Relaxed structures: Ta4CoSi

One point defect at a time was put into Ta4CoSi: Si vacancy; Ta vacancy; He interstitial. The perfect cell has 24 atoms. Its lattice was held, and the atoms relaxed.

Ta4CoSi (P4/mcc), relaxed in PBEsol:
{"group": "P4/mcc", "cell": {"a": 6.144, "c": 4.944}, "sites": [["Co", "2a", 0, 0, 0.25], ["Si", "2c", 0.5, 0.5, 0.25], ["Ta", "8m", 0.1516, 0.3312, 0]]}

A neutral Si vacancy in Ta4CoSi (P4/mcc), 24-atom cell, relaxed in r2SCAN:
{"group": "I422", "cell": {"a": 8.726, "c": 9.945}, "sites": [["Co", "4c", 0, 0.5, 0], ["Co", "4d", 0, 0.5, 0.25], ["Si", "2a", 0, 0, 0], ["Si", "4e", 0, 0, 0.2536], ["Ta", "16k", 0.0882, 0.2556, 0.3755], ["Ta", "16k", 0.0916, 0.259, 0.8767]]}

A neutral Si vacancy in Ta4CoSi (P4/mcc), 24-atom cell, relaxed in PBEsol:
{"group": "I422", "cell": {"a": 8.689, "c": 9.888}, "sites": [["Co", "4c", 0, 0.5, 0], ["Co", "4d", 0, 0.5, 0.25], ["Si", "2a", 0, 0, 0], ["Si", "4e", 0, 0, 0.2543], ["Ta", "16k", 0.0884, 0.2552, 0.3759], ["Ta", "16k", 0.0919, 0.2588, 0.8765]]}

A neutral Ta vacancy in Ta4CoSi (P4/mcc), 24-atom cell, relaxed in r2SCAN:
23
Lattice="6.1704 0 4.9723 0 6.1704 4.9723 -6.1704 0 4.9723" pbc="T T T"
Co -0.006 0.067 1.199
Ta 1.982 0.949 2.418
Ta -0.964 2.069 2.54
Ta -2.002 0.925 4.972
Ta 4.057 0.951 4.972
Ta 0.959 2.057 4.972
Ta -1.001 4.114 4.972
Si -3.154 3.078 6.201
Si 3.12 3.087 6.22
Ta -0.964 2.069 7.405
Ta 0.945 4.141 7.403
Ta 1.982 0.949 7.527
Ta -2.013 5.231 7.481
Co -0.006 0.067 8.746
Si -3.051 3.087 8.697
Si 3.016 3.078 8.716
Co 0.008 6.149 8.716
Ta -0.751 3.957 9.945
Ta -4.127 5.205 9.945
Ta 2.094 5.248 9.945
Co 0.008 6.149 11.173
Ta -2.013 5.231 12.409
Ta 0.945 4.141 12.487

A neutral Ta vacancy in Ta4CoSi (P4/mcc), 24-atom cell, relaxed in PBEsol:
23
Lattice="6.144 0 4.9441 0 6.144 4.9441 -6.144 0 4.9441" pbc="T T T"
Co -0.003 0.071 1.19
Ta 1.981 0.943 2.415
Ta -0.957 2.06 2.526
Ta -2.006 0.917 4.944
Ta 4.036 0.945 4.944
Ta 0.952 2.052 4.944
Ta -0.995 4.1 4.944
Si -3.145 3.062 6.164
Si 3.107 3.075 6.186
Ta -0.957 2.06 7.362
Ta 0.937 4.125 7.361
Ta -2.004 5.208 7.438
Ta 1.981 0.943 7.473
Si -3.037 3.075 8.646
Co -0.003 0.071 8.698
Si 2.999 3.062 8.668
Co 0.005 6.123 8.668
Ta -0.74 3.93 9.888
Ta -4.107 5.187 9.888
Ta 2.085 5.225 9.888
Co 0.005 6.123 11.108
Ta -2.004 5.208 12.338
Ta 0.937 4.125 12.416

A neutral He interstitial in Ta4CoSi (P4/mcc), 24-atom cell, relaxed in r2SCAN:
25
Lattice="6.1704 0 4.9723 0 6.1704 4.9723 -6.1704 0 4.9723" pbc="T T T"
Co 0.011 0.083 1.205
Co 0.008 0.07 3.687
Ta -0.925 4.275 4.839
Ta -1.995 1.038 4.941
Ta 4.16 1.038 4.935
Ta 0.955 2.151 4.912
Co 0.034 0.075 6.173
Si -3.052 3.185 6.179
Si 3.132 3.167 6.164
He -0.68 3.851 7.118
Ta -4.109 1.049 7.431
Ta 2.042 1.068 7.415
Ta 5.263 2.141 7.424
Ta 1.116 4.238 7.443
Ta -0.914 1.998 7.451
Ta -2.127 5.435 7.452
Co 0.04 0.086 8.661
Si -3.042 3.19 8.658
Si 3.128 3.158 8.672
Ta 0.957 2.143 9.932
Ta -0.922 4.251 9.939
Ta -4.094 5.338 9.923
Ta 2.083 5.33 9.889
Ta 0.978 4.209 12.389
Ta -2.05 5.306 12.388

A neutral He interstitial in Ta4CoSi (P4/mcc), 24-atom cell, relaxed in PBEsol:
25
Lattice="6.144 0 4.9441 0 6.144 4.9441 -6.144 0 4.9441" pbc="T T T"
Co 0.013 0.08 1.202
Co 0.012 0.072 3.665
Ta -0.92 4.253 4.812
Ta -1.988 1.03 4.914
Ta 4.142 1.03 4.906
Ta 0.946 2.146 4.886
Co 0.035 0.075 6.137
Si 3.119 3.149 6.127
Si -3.039 3.17 6.143
He -0.681 3.844 7.082
Ta -4.087 1.044 7.388
Ta 2.03 1.065 7.374
Ta -0.91 1.999 7.408
Ta 5.243 2.133 7.381
Ta 1.113 4.221 7.4
Ta -2.125 5.415 7.408
Co 0.039 0.085 8.613
Si 3.116 3.141 8.625
Si -3.032 3.173 8.61
Ta 2.078 5.309 9.834
Ta 0.949 2.136 9.875
Ta -0.915 4.229 9.879
Ta -4.071 5.315 9.864
Ta 0.973 4.187 12.318
Ta -2.043 5.282 12.316
